Relaxed structures: Pnma Ca2Si(001) on Ibam Ba2ZnSb2(010)

4 cells of Ca2Si(001) on 3 of Ba2ZnSb2(010), with [010] along [101]; the film is strained by +4.7% and −1.5% in the plane and −1.1% along its normal. The learned potential PET-MAD placed the film on the substrate, for up to three pairs of terminations. DFT then relaxed up to 6 Å on each side of the interface, with the rest of the substrate held and the rest of the film rigid, and the same atoms of each slab alone.

The interface (48 Ba, 80 Ca, 48 Sb, 40 Si and 24 Zn atoms), relaxed in r2SCAN+rVV10:
240
Lattice="6.9684 7.2047 0 -13.9368 7.2047 0 0 0 61.44" pbc="T T F"
Ba -6.965 5.69 6.552
Ba 0.003 5.69 6.552
Ba -10.447 8.738 6.554
Ba -3.479 8.738 6.554
Ba 3.49 8.738 6.554
Ba -6.965 12.895 6.552
Sb 0.005 2.134 6.899
Sb -3.48 5.096 6.898
Sb 3.488 5.096 6.898
Sb -6.964 9.339 6.899
Sb 0.005 9.339 6.899
Sb -3.48 12.3 6.898
Zn -5.222 3.612 8.469
Zn -1.739 3.614 8.471
Zn 1.747 3.612 8.469
Zn -8.707 10.819 8.471
Zn -5.222 10.817 8.469
Zn -1.739 10.819 8.471
Sb -3.478 2.128 9.987
Sb -6.963 5.09 9.988
Sb 0.005 5.09 9.988
Sb -10.446 9.333 9.987
Sb -3.478 9.333 9.987
Sb -6.963 12.294 9.988
Ba 0.007 1.453 10.398
Ba -10.451 5.762 10.401
Ba -3.482 5.762 10.401
Ba 3.486 5.762 10.401
Ba -6.962 8.658 10.398
Ba 0.007 8.658 10.398
Ba -3.484 2.139 13.569
Ba -6.968 5.066 13.569
Ba 0 5.066 13.569
Ba -10.453 9.344 13.569
Ba -3.484 9.344 13.569
Ba -6.968 12.271 13.569
Sb 0 1.48 13.942
Sb -10.453 5.725 13.942
Sb -3.484 5.725 13.942
Sb 3.484 5.725 13.942
Sb -6.968 8.684 13.942
Sb 0 8.684 13.942
Zn -12.195 7.205 15.508
Zn -8.71 7.205 15.508
Zn -5.226 7.205 15.508
Zn -1.742 7.205 15.508
Zn 1.742 7.205 15.508
Zn 5.226 7.205 15.508
Sb -6.968 5.725 17.073
Sb 0 5.725 17.073
Sb -10.453 8.684 17.073
Sb -3.484 8.684 17.073
Sb 3.484 8.684 17.073
Sb -6.968 12.93 17.073
Ba 0 2.139 17.447
Ba -3.484 5.066 17.447
Ba 3.484 5.066 17.447
Ba -6.968 9.344 17.447
Ba 0 9.344 17.447
Ba -3.484 12.271 17.447
Ba -6.968 5.741 20.655
Ba 0 5.741 20.655
Ba -10.453 8.668 20.655
Ba -3.484 8.668 20.655
Ba 3.484 8.668 20.655
Ba -6.968 12.946 20.655
Sb 0 2.123 21.029
Sb -3.484 5.082 21.029
Sb 3.484 5.082 21.029
Sb -6.968 9.328 21.029
Sb 0 9.328 21.029
Sb -3.484 12.287 21.029
Zn -5.226 3.602 22.594
Zn -1.742 3.602 22.594
Zn 1.742 3.602 22.594
Zn -8.71 10.807 22.594
Zn -5.226 10.807 22.594
Zn -1.742 10.807 22.594
Sb -3.484 2.123 24.16
Sb -6.968 5.082 24.16
Sb 0 5.082 24.16
Sb -10.453 9.328 24.16
Sb -3.484 9.328 24.16
Sb -6.968 12.287 24.16
Ba 0 1.464 24.533
Ba -10.453 5.741 24.533
Ba -3.484 5.741 24.533
Ba 3.484 5.741 24.533
Ba -6.968 8.668 24.533
Ba 0 8.668 24.533
Ba -6.979 5.026 27.684
Ba -3.464 9.305 27.652
Ba -10.514 9.351 27.734
Ba -7.014 12.307 27.713
Ba -3.504 2.112 27.804
Ba -0.003 5.088 27.802
Sb -10.493 5.709 27.996
Sb -7.03 8.684 27.991
Sb -0.024 1.478 28.14
Sb -3.464 5.698 28.154
Sb 3.451 5.728 28.205
Sb -0.009 8.653 28.182
Zn -5.261 7.205 29.525
Zn -8.789 7.197 29.551
Zn -12.202 7.167 29.661
Zn -1.75 7.18 29.749
Zn 1.714 7.211 29.847
Zn 5.215 7.198 29.768
Sb -7.047 5.765 31.065
Sb -3.612 8.747 31.076
Sb 3.445 8.764 31.331
Ba -7 9.343 31.279
Ba -3.437 12.161 31.314
Sb -6.885 12.896 31.279
Sb -10.415 8.535 31.367
Sb -0.023 5.803 31.521
Ba 0.037 2.058 31.622
Ba 3.585 4.973 31.67
Ba -0.154 9.48 31.66
Ba -3.702 5.331 31.802
Ca -7.614 6.053 34.215
Ca -4.161 9.386 34.213
Ca 4.328 7.912 34.281
Ca 0.844 4.518 34.404
Ca -11.695 6.872 34.459
Si -1.311 10.239 34.807
Si 0.119 1.638 34.946
Si 3.74 5.01 34.983
Si -4.7 6.474 35.033
Ca 0.747 7.989 35.011
Ca -8.208 10.021 34.985
Ca -2.598 4.324 35.252
Ca -6.002 4.171 36.445
Si -5.743 11.099 36.424
Ca -7.767 13.355 36.395
Si -9.304 7.573 36.481
Ca -2.478 7.861 36.488
Ca -11.381 9.821 36.46
Si -0.424 5.78 36.725
Si 2.999 9.233 36.659
Ca -2.706 11.644 37.053
Ca -6.077 7.905 37.24
Ca 2.669 6.182 37.465
Ca -0.852 2.502 37.553
Ca -3.47 5.258 38.624
Ca -12.094 7.024 38.557
Ca 0.046 8.797 38.631
Ca -8.668 10.622 38.583
Si 2.15 3.038 39.338
Si -6.56 4.839 39.338
Si 5.635 6.641 39.338
Si -3.076 8.442 39.338
Ca 0.036 5.219 39.504
Ca -8.674 7.02 39.504
Ca 3.52 8.821 39.504
Ca -5.19 10.623 39.504
Ca -0.064 1.727 40.896
Ca 3.421 5.33 40.896
Ca -5.29 7.131 40.896
Ca -1.806 10.733 40.896
Si -2.177 3.91 41.062
Si -10.887 5.711 41.062
Si 1.308 7.512 41.062
Si -7.403 9.313 41.062
Ca -5.324 3.559 41.806
Ca -1.84 7.162 41.806
Ca -10.55 8.963 41.806
Ca -7.066 12.565 41.806
Ca 0.777 4.46 43.046
Ca -7.933 6.261 43.046
Ca 4.262 8.062 43.046
Ca -4.449 9.863 43.046
Si 0.44 1.207 43.787
Si 3.924 4.809 43.787
Si -4.787 6.611 43.787
Si -1.302 10.213 43.787
Ca -2.674 4.43 43.954
Ca -11.385 6.231 43.954
Ca 0.81 8.032 43.954
Ca -7.901 9.833 43.954
Ca -6.059 4.32 45.349
Ca -2.575 7.923 45.349
Ca -11.286 9.724 45.349
Ca -7.801 13.326 45.349
Si -3.944 2.139 45.512
Si -0.46 5.741 45.512
Si -9.171 7.542 45.512
Si -5.686 11.145 45.512
Ca -0.804 2.485 46.257
Ca 2.681 6.087 46.257
Ca -6.03 7.888 46.257
Ca -2.546 11.491 46.257
Ca -3.416 5.188 47.496
Ca -12.127 6.989 47.496
Ca 0.068 8.79 47.496
Ca -8.643 10.591 47.496
Si 2.15 3.038 48.238
Si -6.56 4.839 48.238
Si 5.635 6.641 48.238
Si -3.076 8.442 48.238
Ca 0.036 5.219 48.404
Ca -8.674 7.02 48.404
Ca 3.52 8.821 48.404
Ca -5.19 10.623 48.404
Ca -0.064 1.727 49.796
Ca 3.421 5.33 49.796
Ca -5.29 7.131 49.796
Ca -1.806 10.733 49.796
Si -2.177 3.91 49.963
Si -10.887 5.711 49.963
Si 1.308 7.512 49.963
Si -7.403 9.313 49.963
Ca -5.292 3.528 50.692
Ca -1.807 7.13 50.692
Ca -10.518 8.931 50.692
Ca -7.034 12.534 50.692
Ca 0.805 4.421 51.935
Ca -7.905 6.223 51.935
Ca 4.29 8.024 51.935
Ca -4.421 9.825 51.935
Si 0.411 1.235 52.744
Si 3.895 4.837 52.744
Si -4.815 6.638 52.744
Si -1.331 10.241 52.744
Ca -2.741 4.497 52.819
Ca -11.452 6.299 52.819
Ca 0.743 8.1 52.819
Ca -7.968 9.901 52.819
Si -3.888 2.068 54.289
Ca -5.933 4.176 54.307
Si -0.404 5.671 54.289
Si -9.115 7.472 54.289
Ca -2.449 7.779 54.307
Ca -11.159 9.58 54.307
Si -5.63 11.074 54.289
Ca -7.675 13.183 54.307
Ca -1.061 2.75 54.943
Ca 2.423 6.352 54.943
Ca -6.287 8.153 54.943
Ca -2.803 11.755 54.943

The strained slab of Pnma Ca2Si(001) alone (80 Ca and 40 Si atoms), relaxed in r2SCAN+rVV10:
120
Lattice="6.9684 7.2047 0 -13.9368 7.2047 0 0 0 33.6" pbc="T T F"
Ca 1.029 4.169 6.504
Ca -7.682 5.972 6.495
Ca 4.514 7.772 6.505
Ca -4.198 9.574 6.494
Ca -2.817 4.553 7.123
Ca -11.521 6.346 7.126
Ca 0.667 8.155 7.123
Ca -8.037 9.948 7.126
Si 0.366 1.279 7.172
Si 3.849 4.882 7.17
Si -4.867 6.689 7.165
Si -1.383 10.292 7.164
Ca -6.012 4.256 8.636
Ca -2.527 7.858 8.636
Ca -11.231 9.652 8.637
Ca -7.746 13.252 8.637
Si -3.945 2.098 8.691
Si -0.46 5.7 8.691
Si -9.166 7.495 8.692
Si -5.681 11.096 8.691
Ca -0.852 2.531 9.512
Ca 2.633 6.134 9.512
Ca -6.077 7.936 9.514
Ca -2.594 11.536 9.515
Ca -3.458 5.227 10.768
Ca -12.168 7.031 10.768
Ca 0.027 8.83 10.768
Ca -8.685 10.632 10.769
Si 2.134 3.043 11.492
Si -6.577 4.844 11.492
Si 5.618 6.646 11.492
Si -3.092 8.447 11.492
Ca 0.02 5.224 11.657
Ca -8.691 7.025 11.657
Ca 3.504 8.827 11.657
Ca -5.207 10.628 11.657
Ca -0.08 1.732 13.049
Ca 3.404 5.335 13.049
Ca -5.306 7.136 13.049
Ca -1.822 10.738 13.049
Si -2.193 3.915 13.216
Si -10.904 5.716 13.216
Si 1.291 7.517 13.216
Si -7.419 9.319 13.216
Ca -5.34 3.564 13.96
Ca -1.856 7.167 13.96
Ca -10.567 8.968 13.96
Ca -7.082 12.57 13.96
Ca 0.761 4.465 15.199
Ca -7.949 6.266 15.199
Ca 4.245 8.067 15.199
Ca -4.465 9.868 15.199
Si 0.423 1.212 15.94
Si 3.907 4.815 15.94
Si -4.803 6.616 15.94
Si -1.319 10.218 15.94
Ca -2.691 4.435 16.107
Ca -11.401 6.236 16.107
Ca 0.793 8.037 16.107
Ca -7.917 9.839 16.107
Ca -6.076 4.325 17.502
Ca -2.592 7.928 17.502
Ca -11.302 9.729 17.502
Ca -7.818 13.331 17.502
Si -3.961 2.144 17.665
Si -0.477 5.746 17.665
Si -9.187 7.548 17.665
Si -5.703 11.15 17.665
Ca -0.82 2.49 18.411
Ca 2.664 6.092 18.411
Ca -6.046 7.894 18.411
Ca -2.562 11.496 18.411
Ca -3.433 5.193 19.649
Ca -12.143 6.994 19.649
Ca 0.051 8.795 19.649
Ca -8.659 10.597 19.649
Si 2.134 3.043 20.392
Si -6.577 4.844 20.392
Si 5.618 6.646 20.392
Si -3.092 8.447 20.392
Ca 0.02 5.224 20.558
Ca -8.691 7.025 20.558
Ca 3.504 8.827 20.558
Ca -5.207 10.628 20.558
Ca -0.08 1.732 21.949
Ca 3.404 5.335 21.949
Ca -5.306 7.136 21.949
Ca -1.822 10.738 21.949
Si -2.193 3.915 22.116
Si -10.904 5.716 22.116
Si 1.291 7.517 22.116
Si -7.419 9.319 22.116
Ca -5.308 3.533 22.846
Ca -1.824 7.135 22.846
Ca -10.534 8.937 22.846
Ca -7.05 12.539 22.846
Ca 0.789 4.426 24.088
Ca -7.922 6.228 24.088
Ca 4.273 8.029 24.088
Ca -4.437 9.83 24.088
Si 0.394 1.24 24.897
Si 3.879 4.842 24.897
Si -4.832 6.644 24.897
Si -1.348 10.246 24.897
Ca -2.758 4.503 24.972
Ca -11.468 6.304 24.972
Ca 0.726 8.105 24.972
Ca -7.984 9.906 24.972
Si -3.905 2.073 26.443
Si -0.421 5.676 26.443
Si -9.131 7.477 26.443
Si -5.647 11.079 26.443
Ca -5.949 4.182 26.461
Ca -2.465 7.784 26.461
Ca -11.176 9.585 26.461
Ca -7.691 13.188 26.461
Ca -1.078 2.755 27.096
Ca 2.407 6.357 27.096
Ca -6.304 8.158 27.096
Ca -2.82 11.761 27.096
